Relaxed point defects in Y4Al4O11 (P1)

Each is one defect in a periodic cell, named by the atoms that it adds and removes. Nearby atoms may have rearranged, and its site needn't be the most stable one. Unless it was free, the lattice is the bulk crystal's, which may come from another functional.

Y in place of one O atom (Al16O43Y17, charge +4, atomic moments summing to 0.7 μB), loosely relaxed in r2SCAN:
76
Lattice="10.3658 -0.0082 0.0011 5.1541 -5.3199 -7.3733 -5.1737 5.3062 -7.3775" pbc="T T T"
Al 2.626 0.143 -13.037
Al 7.825 0.27 -12.938
O 6.315 -0.872 -12.74
O 1.195 -0.939 -12.629
Y 0.01 0.39 -11.164
Y 2.587 -2.09 -11.096
O 3.15 0.136 -11.122
O 4.846 -2.405 -11.024
O 9.983 -2.392 -11.034
Y 7.714 -2.179 -10.99
O 8.112 0.131 -11.011
Y 5.499 0.382 -11.019
O -0.366 2.75 -10.872
O 1.164 -0.787 -9.575
O 6.358 -0.908 -9.421
Al 10.423 -2.338 -9.192
Al 2.706 0.173 -9.207
Al 5.219 2.884 -9.179
Al 5.248 -2.375 -9.145
Al 7.813 0.186 -9.105
Al -0.515 2.789 -9.125
O 4.147 1.335 -9.001
O 9.284 -3.91 -8.949
O 3.751 -1.271 -8.856
O 3.645 3.875 -8.939
O -1.71 4.003 -8.867
O 4.173 -3.823 -8.834
O 8.936 -1.285 -8.843
O -1.122 1.262 -8.707
O 0.746 3.23 -7.981
O 12.607 -4.822 -7.457
Y 10.371 -5.213 -7.411
O 7.322 -4.869 -7.39
Y 7.809 -2.599 -7.385
O 10.897 -2.309 -7.399
Y 5.17 0.055 -7.38
O 2.247 0.389 -7.391
Y 10.372 -0.048 -7.267
Y 2.806 2.642 -7.252
O 5.533 2.948 -7.345
Y 2.81 -2.502 -7.172
O 5.618 -2.19 -7.247
O 7.375 0.228 -7.214
Y 7.706 2.539 -7.214
O -1.38 4.005 -5.989
O 4.148 -3.911 -5.776
O 9.303 -3.915 -5.828
O -1.017 1.402 -5.801
O 4.118 1.403 -5.762
O 3.781 4.102 -5.815
O 8.963 -1.329 -5.717
Al 10.541 -2.422 -5.596
O 3.798 -1.19 -5.643
Al 2.604 0.298 -5.506
Al 5.232 2.946 -5.501
Al 5.27 -2.385 -5.4
Al 7.817 0.188 -5.363
Al 0.03 2.951 -5.438
O 11.984 -3.514 -5.27
O 1.155 -0.836 -5.26
O 1.531 1.87 -5.296
O 6.658 -3.646 -5.231
O 6.693 1.766 -5.168
O 6.412 -0.971 -4.821
Y 8.296 -2.915 -4.055
O 10.377 -2.59 -3.675
Y 0.104 0.57 -3.663
Y 5.053 0.684 -3.724
Y 2.398 -2.07 -3.631
O 2.858 0.282 -3.633
O 8.246 0.347 -3.541
Y 6.894 -1.384 -2.58
O 1.001 -0.791 -2.092
Al 7.714 0.973 -1.867
Al 2.539 0.308 -1.793
Y 10.29 0.01 -0.042

Y in place of one O atom (Al16O43Y17, charge -2, atomic moments summing to 0.9 μB), loosely relaxed in r2SCAN:
76
Lattice="10.3658 -0.0082 0.0011 5.1541 -5.3199 -7.3733 -5.1737 5.3062 -7.3775" pbc="T T T"
Y 5.047 -0.02 -14.712
Al 7.792 0.253 -12.969
Al 2.584 0.317 -12.869
O 6.285 -0.85 -12.648
O 1.142 -0.825 -12.486
O 4.858 -2.478 -11.088
Y 7.764 -2.115 -11.063
O 8.124 0.154 -11.08
Y 5.32 0.531 -11.07
O 10.014 -2.521 -10.999
Y 2.616 -1.983 -11.002
O 3.067 0.315 -11.022
Y 0.025 0.528 -11.036
O 6.319 -0.87 -9.519
O 1.136 -0.785 -9.521
Al -0.385 2.953 -9.454
Al 5.239 -2.4 -9.239
Al 10.398 -2.362 -9.205
Al 7.773 0.239 -9.21
Al 2.667 0.432 -9.203
Al 5.335 2.884 -9.185
O 3.731 -1.289 -8.955
O -1.807 3.95 -8.957
O 4.147 -3.888 -8.948
O 9.283 -3.925 -8.884
O 8.877 -1.282 -8.939
O -1.178 1.339 -8.95
O 4.402 1.259 -8.89
O 3.979 4.019 -8.799
Y 1.794 3.604 -8.584
Y 0.124 0.168 -7.455
O 7.356 -4.892 -7.352
O 12.527 -4.86 -7.435
Y 2.677 -2.61 -7.381
Y 7.879 -2.63 -7.385
O 5.657 -2.326 -7.384
O 10.833 -2.231 -7.412
O 7.367 0.367 -7.354
O -0.009 3.006 -7.362
Y 5.21 -0.117 -7.33
O 2.381 0.252 -7.314
Y -2.417 2.627 -7.27
O 5.715 2.989 -7.255
Y 3.232 2.384 -7.146
O 4.099 -3.972 -5.952
O 3.747 -1.303 -5.883
O 8.929 -1.249 -5.92
O 9.236 -3.846 -5.838
O -0.973 1.345 -5.835
O 4.341 1.243 -5.679
O 3.8 4.032 -5.735
O -1.516 4.092 -5.706
Al 10.385 -2.362 -5.589
Al 5.152 -2.447 -5.522
Al 2.697 0.187 -5.472
Al 7.874 0.258 -5.514
Al 0.062 2.939 -5.547
Al 5.384 2.925 -5.393
O 11.874 -3.508 -5.267
O 1.645 1.828 -5.281
O 6.612 -3.529 -5.159
O 6.326 -0.886 -5.179
O 1.135 -0.829 -5.246
O 6.872 1.842 -5.114
O 4.424 -2.615 -3.825
Y 7.83 -2.177 -3.792
O 8.41 0.174 -3.76
O 10.103 -2.495 -3.699
Y 2.309 -2.1 -3.667
O 3.016 0.164 -3.668
Y 0.16 0.577 -3.729
Y 5.332 0.426 -3.576
O 1.067 -0.74 -2.159
Al 7.775 0.607 -2.065
Al 2.584 0.296 -1.845
Y 10.338 -0.011 -0.052

Al in place of one Y atom (Al17O44Y15, charge -2), loosely relaxed in r2SCAN:
76
Lattice="10.3658 -0.0082 0.0011 5.1541 -5.3199 -7.3733 -5.1737 5.3062 -7.3775" pbc="T T T"
Al 2.641 0.225 -12.889
Al 7.817 0.251 -12.922
O 1.108 -0.855 -12.59
O 6.287 -0.84 -12.598
O 4.805 -2.503 -11.07
O 9.932 -2.523 -11.079
O 3.074 0.076 -11.062
O 8.19 0.15 -11.067
Y 0.055 0.502 -11.057
Y 5.287 0.563 -11.075
Y 2.549 -2.249 -11.026
Y 7.709 -2.133 -11.039
Al 2.354 2.664 -11.03
O 1.126 -0.863 -9.556
O 6.291 -0.847 -9.536
Al 0.044 2.945 -9.262
Al 5.226 -2.415 -9.216
Al 10.407 -2.419 -9.228
Al 2.648 0.215 -9.239
Al 7.8 0.27 -9.221
Al 5.207 2.946 -9.223
O 4.111 -3.919 -8.889
O 9.282 -3.922 -8.868
O 3.717 -1.303 -8.882
O 8.885 -1.288 -8.92
O -1.051 1.377 -8.916
O 4.149 1.373 -8.921
O -1.49 4.024 -8.878
O 3.812 4.096 -8.805
Y 5.172 -5.292 -7.376
O 7.38 -4.88 -7.351
O 12.563 -4.946 -7.391
Y 2.672 -2.695 -7.371
O 5.669 -2.316 -7.372
O 10.826 -2.281 -7.38
Y 0 0.024 -7.41
Y 5.182 -0.02 -7.374
O 2.217 0.4 -7.408
O 7.4 0.359 -7.385
Y -2.488 2.617 -7.369
Y 2.719 2.655 -7.414
O 0.502 3.012 -7.397
O 5.672 3.029 -7.387
Y 7.899 -2.627 -7.327
O 4.155 -3.954 -5.851
O 3.694 -1.282 -5.891
O 8.981 -1.199 -5.92
O -1.02 1.389 -5.871
O 4.143 1.379 -5.894
O -1.438 4.037 -5.897
O 3.721 4.024 -5.866
O 9.33 -3.927 -5.815
Al 5.202 -2.366 -5.508
Al 10.399 -2.36 -5.509
Al 7.819 0.203 -5.485
Al 2.652 0.275 -5.537
Al 0.055 2.925 -5.546
Al 5.226 2.921 -5.544
O 11.962 -3.496 -5.279
O 6.227 -0.776 -5.325
O 1.143 -0.79 -5.241
O 1.574 1.83 -5.208
O 6.723 1.832 -5.246
O 6.694 -3.532 -5.121
O 4.733 -2.471 -3.696
O 10.355 -2.483 -3.661
Y 2.462 -2.1 -3.657
O 3.078 0.177 -3.682
Y 0.05 0.521 -3.703
Y 5.329 0.511 -3.705
O 8.173 0.463 -3.664
O 1.143 -0.767 -2.123
O 6.201 -0.721 -2.045
Al 7.838 0.153 -1.877
Al 2.655 0.283 -1.832
Y 5.192 0.002 -0.011

Al in place of one Y atom (Al17O44Y15, charge -4), loosely relaxed in r2SCAN:
76
Lattice="10.3658 -0.0082 0.0011 5.1541 -5.3199 -7.3733 -5.1737 5.3062 -7.3775" pbc="T T T"
Y 5.109 0.003 -14.671
Al 7.797 0.208 -12.875
Al 2.64 0.34 -12.875
O 1.102 -0.847 -12.552
O 6.246 -0.829 -12.607
O 10.014 -2.525 -11.071
O 4.624 -2.444 -11.122
Y 2.472 -2.118 -11.063
Y 5.328 0.531 -11.054
O 3.089 0.147 -11.021
O 8.147 0.146 -11.049
Y 0.027 0.47 -11.001
Y 7.674 -2.332 -10.815
O 6.308 -0.888 -9.468
O 1.19 -0.842 -9.531
Al 5.165 -2.506 -9.298
Al 10.43 -2.423 -9.177
Al 2.674 0.244 -9.208
Al 7.849 0.244 -9.21
Al 0.047 2.944 -9.239
Al 5.247 2.928 -9.197
O 9.67 -4.1 -8.981
O 9.08 -1.132 -9.02
O 4.042 -3.988 -8.9
O 3.723 -1.3 -8.865
O -1.046 1.432 -8.892
O -1.458 4.049 -8.925
O 3.709 4.003 -8.914
O 4.191 1.344 -8.849
Al 7.594 -2.654 -7.728
Y 5.21 -5.262 -7.398
O 12.503 -4.945 -7.372
O 5.514 -2.467 -7.393
Y 5.228 -0.126 -7.379
Y 10.312 -0.042 -7.369
O 2.19 0.389 -7.38
O 7.404 0.469 -7.399
Y 2.694 2.646 -7.366
Y -2.481 2.728 -7.39
O 0.492 3.064 -7.398
O 5.666 3.079 -7.378
O 7.408 -5.02 -7.321
Y 2.73 -2.689 -7.338
O 10.889 -2.272 -7.345
O 3.756 -1.263 -5.85
O -1.044 1.443 -5.908
O 4.168 1.368 -5.901
O 3.736 4.039 -5.899
O -1.469 4.053 -5.879
O 4.119 -3.99 -5.827
O 9.423 -4.003 -5.654
O 9.102 -1.082 -5.616
Al 7.839 0.264 -5.562
Al 5.241 -2.451 -5.511
Al 10.387 -2.396 -5.535
Al 2.66 0.29 -5.529
Al 5.209 2.934 -5.537
Al 0.033 2.953 -5.531
O 11.952 -3.474 -5.172
O 6.319 -0.869 -5.241
O 1.232 -0.848 -5.172
O 1.534 1.826 -5.24
O 6.733 1.814 -5.246
O 6.64 -3.585 -5.016
Y 0.047 0.531 -3.76
O 4.733 -2.501 -3.686
Y 7.785 -2.108 -3.741
O 8.138 0.237 -3.673
O 3.066 0.294 -3.675
Y 5.355 0.557 -3.679
O 10.025 -2.501 -3.631
Y 2.527 -2.023 -3.612
O 6.351 -0.896 -2.218
O 1.119 -0.757 -2.148
Al 7.789 0.252 -1.836
Al 2.703 0.488 -1.79

Al in place of one Y atom (Al17O44Y15, charge -1, atomic moments summing to 0.5 μB), loosely relaxed in r2SCAN:
76
Lattice="10.3658 -0.0082 0.0011 5.1541 -5.3199 -7.3733 -5.1737 5.3062 -7.3775" pbc="T T T"
Al 2.641 0.237 -12.937
Al 7.82 0.255 -12.904
O 6.312 -0.858 -12.612
O 1.129 -0.829 -12.579
O 4.793 -2.46 -11.072
O 9.953 -2.497 -11.083
O 8.205 0.143 -11.062
O 3.081 0.239 -11.057
Y 0.075 0.531 -11.06
Y 5.345 0.508 -11.07
Y 2.537 -2.214 -11.032
Y 7.731 -2.162 -11.04
Al 2.63 2.422 -10.967
O 1.145 -0.832 -9.562
O 6.319 -0.85 -9.517
Al 0.084 2.988 -9.282
Al 5.23 -2.408 -9.215
Al 10.432 -2.417 -9.229
Al 2.659 0.209 -9.19
Al 7.838 0.244 -9.223
Al 5.187 2.928 -9.248
O 4.112 -3.92 -8.903
O 9.268 -3.913 -8.885
O 3.719 -1.291 -8.898
O 8.914 -1.285 -8.918
O -1.022 1.387 -8.945
O 4.134 1.364 -8.859
O -1.503 4.016 -8.903
O 3.783 4.084 -8.808
Y 5.139 -5.296 -7.389
O 7.344 -4.914 -7.389
O 12.577 -4.905 -7.364
Y 2.687 -2.674 -7.375
Y 7.887 -2.645 -7.36
O 5.656 -2.318 -7.365
O 10.841 -2.279 -7.372
Y 5.204 -0.014 -7.354
Y 10.336 0.003 -7.39
O 2.183 0.38 -7.384
O 7.417 0.396 -7.409
Y -2.474 2.637 -7.367
Y 2.724 2.651 -7.392
O 0.501 3.008 -7.416
O 5.686 3.036 -7.398
O 9.313 -3.944 -5.894
O 3.684 -1.291 -5.86
O 8.938 -1.217 -5.932
O -1.019 1.391 -5.86
O 4.136 1.386 -5.885
O -1.435 4.046 -5.878
O 3.742 4.037 -5.864
O 4.166 -3.941 -5.815
Al 0.064 2.928 -5.553
Al 5.24 2.929 -5.55
Al 10.349 -2.381 -5.514
Al 5.261 -2.346 -5.487
Al 7.813 0.209 -5.49
Al 2.634 0.263 -5.523
O 6.219 -0.74 -5.343
O 11.888 -3.495 -5.165
O 1.104 -0.848 -5.164
O 1.562 1.815 -5.203
O 6.741 1.851 -5.249
O 6.801 -3.467 -5.122
O 9.761 -2.585 -3.696
O 4.77 -2.466 -3.691
Y 2.561 -2.096 -3.669
O 3.085 0.186 -3.688
O 8.169 0.403 -3.671
Y 5.35 0.534 -3.703
Y 0.038 0.555 -3.703
O 1.11 -0.829 -2.219
O 6.193 -0.682 -2.033
Al 7.833 0.165 -1.878
Al 2.636 0.269 -1.858
Y 5.209 0.015 -0.037

Al in place of one Y atom (Al17O44Y15, charge -3, atomic moments summing to 0.6 μB), loosely relaxed in r2SCAN:
76
Lattice="10.3658 -0.0082 0.0011 5.1541 -5.3199 -7.3733 -5.1737 5.3062 -7.3775" pbc="T T T"
Y 5.122 0.024 -14.685
Al 7.797 0.222 -12.88
Al 2.637 0.339 -12.859
O 1.109 -0.836 -12.564
O 6.253 -0.827 -12.6
O 4.658 -2.454 -11.108
O 10.015 -2.527 -11.079
Y 2.486 -2.118 -11.066
O 8.129 0.196 -11.054
Y 5.328 0.548 -11.06
O 3.102 0.145 -11.018
Y 0.018 0.449 -10.975
Y 7.688 -2.276 -10.799
O 1.232 -0.873 -9.538
O 6.292 -0.851 -9.485
Al 5.163 -2.46 -9.286
Al 10.399 -2.416 -9.182
Al 2.681 0.242 -9.202
Al 7.845 0.249 -9.203
Al 0.04 2.95 -9.223
Al 5.255 2.924 -9.194
O 9.146 -1.048 -9.095
O 9.599 -4.091 -9.004
O 4.07 -3.966 -8.897
O -1.066 1.464 -8.866
O 3.724 4.014 -8.897
O -1.474 4.061 -8.883
O 3.745 -1.297 -8.839
O 4.183 1.357 -8.848
Al 7.439 -2.856 -7.721
Y 5.165 -5.288 -7.381
O 12.522 -4.943 -7.374
O 5.6 -2.462 -7.376
O 10.859 -2.289 -7.365
Y 5.224 -0.1 -7.371
Y 10.316 -0.041 -7.373
O 2.19 0.391 -7.374
O 7.413 0.424 -7.389
Y 2.694 2.647 -7.36
Y -2.468 2.676 -7.373
O 0.496 3.072 -7.384
O 5.682 3.076 -7.372
O 7.379 -4.842 -7.336
Y 2.698 -2.678 -7.345
O 3.757 -1.277 -5.869
O -1.025 1.427 -5.888
O 4.175 1.363 -5.895
O 3.737 4.04 -5.879
O -1.483 4.065 -5.896
O 4.119 -3.975 -5.835
O 9.399 -3.988 -5.683
O 9.049 -1.135 -5.685
Al 7.849 0.245 -5.551
Al 5.231 -2.447 -5.489
Al 10.366 -2.393 -5.547
Al 2.661 0.282 -5.53
Al 5.219 2.929 -5.535
Al 0.043 2.958 -5.53
O 11.934 -3.469 -5.203
O 6.323 -0.875 -5.239
O 1.208 -0.844 -5.191
O 1.558 1.836 -5.202
O 6.747 1.808 -5.239
O 6.658 -3.563 -5.026
O 4.732 -2.499 -3.669
Y 7.78 -2.114 -3.715
O 3.08 0.226 -3.69
O 8.175 0.211 -3.674
Y 0.07 0.534 -3.746
Y 5.355 0.55 -3.686
O 10.021 -2.484 -3.638
Y 2.521 -2.072 -3.641
O 6.346 -0.887 -2.204
O 1.14 -0.766 -2.14
Al 7.801 0.262 -1.841
Al 2.715 0.374 -1.836

Al in place of one O atom (Al17O43Y16, charge +1), relaxed in r2SCAN:
76
Lattice="10.3658 -0.0082 0.0011 5.1541 -5.3199 -7.3733 -5.1737 5.3062 -7.3775" pbc="T T T"
Al 7.771 0.214 -12.856
Al 2.565 0.336 -12.935
O 1.107 -0.832 -12.621
O 6.296 -0.87 -12.461
Y 2.595 -1.894 -11.197
O 4.778 -2.529 -11.091
O 3.021 0.298 -11.072
Y 0.061 0.497 -11.088
O 10.031 -2.598 -11.034
Y 7.771 -2.144 -11.009
O 8.203 0.19 -11.017
Y 5.295 0.511 -10.994
O 1.118 -0.841 -9.555
O 6.332 -0.875 -9.493
Al 10.422 -2.401 -9.252
Al 0.071 2.825 -9.272
Al 5.202 -2.407 -9.248
Al 2.621 0.243 -9.204
Al 7.83 0.255 -9.195
Al 5.202 2.867 -9.18
O 4.128 -3.936 -8.907
O 9.274 -3.908 -8.906
O 3.726 -1.273 -8.944
O 8.918 -1.283 -8.92
O 4.171 1.301 -8.866
O -1.037 1.393 -8.858
O -1.401 4.059 -8.883
O 3.593 3.862 -8.799
O 7.348 -4.894 -7.382
Y 7.812 -2.592 -7.403
O 10.864 -2.384 -7.414
O 5.595 -2.318 -7.38
Y 5.21 -0.072 -7.364
Y 10.374 -0.056 -7.408
O 7.405 0.358 -7.381
Y -2.505 2.662 -7.369
O 0.744 3.283 -7.434
Y 5.104 5.258 -7.382
Y 10.179 -5.139 -7.257
O 12.481 -5.012 -7.277
Y 2.72 -2.651 -7.322
O 2.24 0.26 -7.338
O 5.593 2.968 -7.339
Y 2.892 2.405 -7.18
O -0.936 1.443 -5.981
O 4.088 -3.982 -5.862
O 8.946 -1.251 -5.92
O -1.421 4.099 -5.887
O 9.216 -3.835 -5.809
O 3.726 -1.322 -5.82
O 4.219 1.25 -5.769
O 3.731 3.961 -5.751
Al 7.866 0.276 -5.556
Al 5.188 -2.431 -5.524
Al 10.393 -2.385 -5.515
Al 2.652 0.16 -5.473
Al 5.286 2.851 -5.464
Al 0.12 2.957 -5.544
O 6.645 -3.518 -5.216
O 11.858 -3.533 -5.169
O 1.131 -0.888 -5.212
O 6.341 -0.884 -5.214
O 1.622 1.794 -5.214
O 6.847 1.843 -5.243
O 8.336 0.155 -3.782
O 4.723 -2.529 -3.703
Y 7.766 -2.266 -3.729
Y 0.176 0.526 -3.705
O 10.008 -2.496 -3.641
Y 2.494 -2.196 -3.613
O 2.975 0.1 -3.64
Y 5.235 0.286 -3.62
Al 7.731 1.12 -2.366
O 1.075 -0.856 -2.075
Al 2.612 0.26 -1.815
Al 7.05 -0.881 -1.338

Al in place of one O atom (Al17O43Y16, charge +3), loosely relaxed in r2SCAN:
76
Lattice="10.3658 -0.0082 0.0011 5.1541 -5.3199 -7.3733 -5.1737 5.3062 -7.3775" pbc="T T T"
Al 7.769 0.228 -12.901
Al 2.554 0.348 -12.895
O 1.108 -0.821 -12.624
O 6.286 -0.841 -12.538
Y 2.596 -1.974 -11.194
O 4.81 -2.511 -11.093
O 10.007 -2.537 -11.053
Y 0.028 0.514 -11.108
Y 7.726 -2.103 -11.027
O 8.18 0.208 -11.044
O 2.99 0.278 -11.032
Y 5.273 0.51 -11.028
O 1.101 -0.823 -9.573
O 6.304 -0.851 -9.499
Al -0.065 2.844 -9.288
Al 5.218 -2.408 -9.243
Al 10.358 -2.358 -9.249
Al 2.678 0.147 -9.189
Al 7.808 0.271 -9.211
Al 5.197 2.86 -9.189
O 9.333 -3.941 -8.962
O 4.169 -3.953 -8.922
O 3.7 -1.343 -8.941
O 8.877 -1.282 -8.931
O 4.144 1.288 -8.876
O -1.017 1.362 -8.891
O -1.417 4.049 -8.863
O 3.586 3.865 -8.824
Al 1.844 4.253 -8.63
O 0.732 3.282 -7.47
O 12.446 -4.981 -7.444
O 7.396 -4.888 -7.373
Y 7.804 -2.596 -7.404
O 10.828 -2.372 -7.434
O 5.608 -2.312 -7.376
Y 5.241 -0.071 -7.373
Y 10.334 -0.055 -7.384
O 2.205 0.284 -7.386
O 7.414 0.383 -7.384
Y -2.541 2.682 -7.361
Y 2.697 -2.651 -7.315
O 5.562 2.968 -7.343
Y 10.132 -5.137 -7.232
Y 2.945 2.384 -7.16
O -0.964 1.47 -5.989
O 4.077 -3.976 -5.888
O 3.717 -1.304 -5.85
O 8.922 -1.254 -5.907
O 9.205 -3.83 -5.768
O 4.219 1.252 -5.761
O 3.724 4.001 -5.783
O -1.442 4.095 -5.844
Al 7.866 0.307 -5.565
Al 0.109 2.96 -5.551
Al 5.18 -2.401 -5.517
Al 10.394 -2.384 -5.539
Al 2.629 0.154 -5.501
Al 5.279 2.92 -5.48
O 6.638 -3.491 -5.184
O 11.862 -3.53 -5.246
O 1.117 -0.881 -5.248
O 6.333 -0.84 -5.198
O 1.621 1.805 -5.248
O 6.804 1.849 -5.225
Y 7.824 -2.142 -3.803
O 8.394 0.174 -3.804
O 4.689 -2.486 -3.704
O 10.038 -2.492 -3.654
O 2.955 0.102 -3.661
Y 0.233 0.547 -3.705
Y 5.183 0.475 -3.726
Y 2.454 -2.192 -3.647
Al 7.815 0.936 -2.298
O 1.086 -0.862 -2.069
Al 2.629 0.26 -1.828
Y 10.335 -0.019 -0.02

Al in place of one O atom (Al17O43Y16, charge +5), loosely relaxed in r2SCAN:
76
Lattice="10.3658 -0.0082 0.0011 5.1541 -5.3199 -7.3733 -5.1737 5.3062 -7.3775" pbc="T T T"
Al 7.746 0.2 -12.904
Al 2.548 0.368 -12.862
O 6.259 -0.888 -12.596
O 1.125 -0.829 -12.625
Y 2.584 -1.936 -11.187
Y -0.068 0.437 -11.143
O 4.79 -2.547 -11.048
O 10.051 -2.521 -11.02
Y 7.731 -2.133 -11.002
O 8.095 0.21 -11.033
O 2.987 0.316 -10.979
Y 5.298 0.498 -11.006
O 6.303 -0.882 -9.467
O 1.125 -0.787 -9.548
Al 5.236 -2.442 -9.213
Al 10.352 -2.348 -9.223
Al 7.802 0.263 -9.187
Al -0.243 2.937 -9.247
Al 5.185 2.858 -9.178
Al 2.748 0.062 -9.137
O 9.354 -3.947 -8.952
O 4.193 -3.987 -8.891
O 3.715 -1.404 -8.91
O 8.889 -1.267 -8.934
O 4.139 1.276 -8.873
O -0.974 1.354 -8.932
O 3.506 3.774 -8.924
O -1.491 4.081 -8.789
Al 1.862 4.329 -8.66
O 0.841 3.157 -7.745
Y 5.184 -5.297 -7.358
O 12.446 -5.027 -7.421
Y 7.803 -2.582 -7.42
O 10.852 -2.383 -7.439
Y 10.366 -0.038 -7.377
O 2.225 0.325 -7.393
O 7.425 0.392 -7.377
O 7.415 -4.857 -7.337
Y 2.725 -2.694 -7.279
O 5.608 -2.344 -7.344
Y 5.251 -0.083 -7.343
Y -2.607 2.698 -7.31
O 5.498 2.979 -7.323
Y 10.124 -5.117 -7.183
Y 2.992 2.413 -7.101
O -0.965 1.484 -6.007
O 8.941 -1.258 -5.899
O 4.076 -3.991 -5.836
O 3.732 -1.319 -5.812
O -1.427 4.091 -5.822
O 9.196 -3.803 -5.721
O 4.233 1.245 -5.713
O 3.741 4.012 -5.707
Al 10.438 -2.389 -5.567
Al 7.885 0.323 -5.571
Al 5.206 -2.402 -5.483
Al 2.646 0.153 -5.497
Al 0.072 2.917 -5.46
Al 5.287 2.911 -5.448
O 11.861 -3.558 -5.274
O 1.144 -0.89 -5.268
O 6.36 -0.843 -5.2
O 1.613 1.802 -5.234
O 6.819 1.853 -5.212
O 6.627 -3.505 -5.127
Y 7.95 -2.139 -3.923
O 8.446 0.146 -3.824
O 10.13 -2.489 -3.654
Y 2.423 -2.221 -3.653
Y 0.292 0.514 -3.686
Y 5.186 0.465 -3.731
O 4.755 -2.501 -3.639
O 2.943 0.077 -3.641
Al 7.906 0.972 -2.373
O 1.073 -0.871 -2.019
Al 2.619 0.283 -1.806

Al in place of one O atom (Al17O43Y16, charge -1), loosely relaxed in r2SCAN:
76
Lattice="10.3658 -0.0082 0.0011 5.1541 -5.3199 -7.3733 -5.1737 5.3062 -7.3775" pbc="T T T"
Y 5.033 0.049 -14.621
Al 2.54 0.373 -12.931
Al 7.769 0.195 -12.837
O 1.03 -0.786 -12.613
O 6.257 -0.888 -12.461
Y 2.5 -1.849 -11.23
O 4.704 -2.56 -11.092
O 2.987 0.33 -11.061
Y 0.077 0.594 -11.052
O 10.045 -2.634 -11.026
Y 7.797 -2.159 -11.005
O 8.217 0.176 -11.034
Y 5.257 0.536 -11.024
O 1.098 -0.834 -9.559
O 6.308 -0.859 -9.54
Al 5.2 -2.388 -9.266
Al 10.396 -2.428 -9.231
Al 2.62 0.26 -9.199
Al 7.805 0.261 -9.225
Al 0.084 2.912 -9.159
Al 5.184 2.873 -9.182
O 4.18 -3.939 -8.914
O 9.166 -3.877 -8.878
O 3.707 -1.269 -8.938
O 8.901 -1.279 -8.941
O 4.161 1.311 -8.88
O -1.059 1.397 -8.921
O -1.5 4.043 -8.879
O 3.631 3.874 -8.795
O 7.277 -4.884 -7.365
Y 2.726 -2.747 -7.4
Y 7.8 -2.609 -7.418
O 10.893 -2.374 -7.433
O 5.596 -2.278 -7.388
Y 0.004 -0.016 -7.444
Y 5.18 -0.031 -7.354
O 2.22 0.306 -7.355
O 7.377 0.356 -7.424
Y -2.502 2.649 -7.37
Y 5.062 5.216 -7.363
O 5.623 2.966 -7.342
O 0.49 3.06 -7.292
O 12.533 -5.109 -7.233
Y 2.711 2.506 -7.242
O 8.952 -1.277 -6.03
O -1.001 1.424 -6.039
O 3.712 -1.327 -5.868
O 4.097 -3.968 -5.839
O 9.216 -3.841 -5.833
O 4.151 1.297 -5.839
O -1.512 4.098 -5.838
O 3.708 3.931 -5.74
Al 10.396 -2.388 -5.557
Al 7.892 0.274 -5.607
Al 5.202 -2.371 -5.52
Al 2.681 0.175 -5.508
Al 5.242 2.805 -5.483
Al 0.038 2.91 -5.511
O 1.145 -0.898 -5.251
O 6.847 1.85 -5.279
O 6.652 -3.461 -5.194
O 11.863 -3.55 -5.187
O 6.362 -0.835 -5.217
O 1.6 1.796 -5.19
O 8.66 0.109 -3.97
O 10.028 -2.499 -3.668
O 4.761 -2.427 -3.669
Y 7.792 -2.113 -3.728
Y 0.36 0.535 -3.704
Y 2.506 -2.186 -3.623
O 2.921 0.102 -3.646
Y 5.295 0.266 -3.387
Al 7.954 1.097 -2.661
O 1.072 -0.866 -2.067
Al 2.594 0.253 -1.785
Al 7.059 -0.622 -1.494

Al in place of one O atom (Al17O43Y16, charge -3), loosely relaxed in r2SCAN:
76
Lattice="10.3658 -0.0082 0.0011 5.1541 -5.3199 -7.3733 -5.1737 5.3062 -7.3775" pbc="T T T"
Al 2.654 0.266 -12.904
Al 7.84 0.277 -12.921
O 6.293 -0.862 -12.657
O 1.147 -0.851 -12.602
O 4.793 -2.468 -11.057
O 9.948 -2.351 -11.08
O 8.135 0.109 -11.062
O 3.085 0.206 -11.066
Y 0.041 0.409 -11.097
Y 5.334 0.561 -11.086
O -0.689 2.544 -11.117
Y 2.546 -2.071 -10.995
Y 7.738 -2.133 -11.05
O 1.134 -0.832 -9.522
O 6.274 -0.828 -9.532
Al -0.298 2.734 -9.277
Al 5.241 -2.358 -9.214
Al 10.428 -2.4 -9.208
Al 7.764 0.204 -9.189
Al 2.609 0.328 -9.23
Al 5.291 2.937 -9.158
O 4.215 -3.855 -8.885
O 9.28 -3.915 -8.887
O 8.866 -1.317 -8.908
O 3.713 -1.238 -8.911
O -1.158 1.24 -8.862
O 4.127 1.45 -8.927
O -1.759 3.849 -8.905
O 3.983 4.146 -8.738
Y 2.539 2.822 -7.516
O 7.424 -4.898 -7.365
Y 2.702 -2.637 -7.366
Y 7.856 -2.65 -7.378
O 5.638 -2.262 -7.375
O 10.855 -2.247 -7.38
Y 5.138 0.008 -7.351
Y 0.066 0.069 -7.378
O 2.269 0.42 -7.368
Y 0.059 5.236 -7.368
Y 5.219 -5.293 -7.345
O 12.622 -4.795 -7.308
O 7.343 0.334 -7.348
Y -2.456 2.564 -7.254
O 0.235 2.802 -7.3
O 5.755 2.997 -7.331
O 4.158 -3.949 -5.897
O 8.921 -1.304 -5.902
O 3.746 4.044 -5.874
O 9.312 -3.889 -5.81
O 3.723 -1.249 -5.847
O -1.039 1.318 -5.81
O 4.211 1.369 -5.813
O -1.472 4.036 -5.811
Al 10.42 -2.374 -5.562
Al 5.18 -2.399 -5.471
Al 7.858 0.199 -5.464
Al 2.684 0.324 -5.541
Al 0.012 2.904 -5.502
Al 5.226 2.929 -5.549
O 6.31 -0.862 -5.26
O 1.145 -0.799 -5.263
O 6.664 -3.546 -5.217
O 11.918 -3.486 -5.194
O 1.575 1.842 -5.195
O 6.797 1.818 -5.135
Y 7.882 -2.312 -3.806
O 10.147 -2.456 -3.673
Y 2.411 -2.058 -3.655
O 8.518 0.117 -3.73
O 3.016 0.221 -3.671
Y 0.238 0.593 -3.7
Y 5.302 0.659 -3.718
Al 6.383 -1.034 -2.142
O 1.121 -0.734 -2.143
Al 8.081 0.333 -1.901
Al 2.684 0.239 -1.815
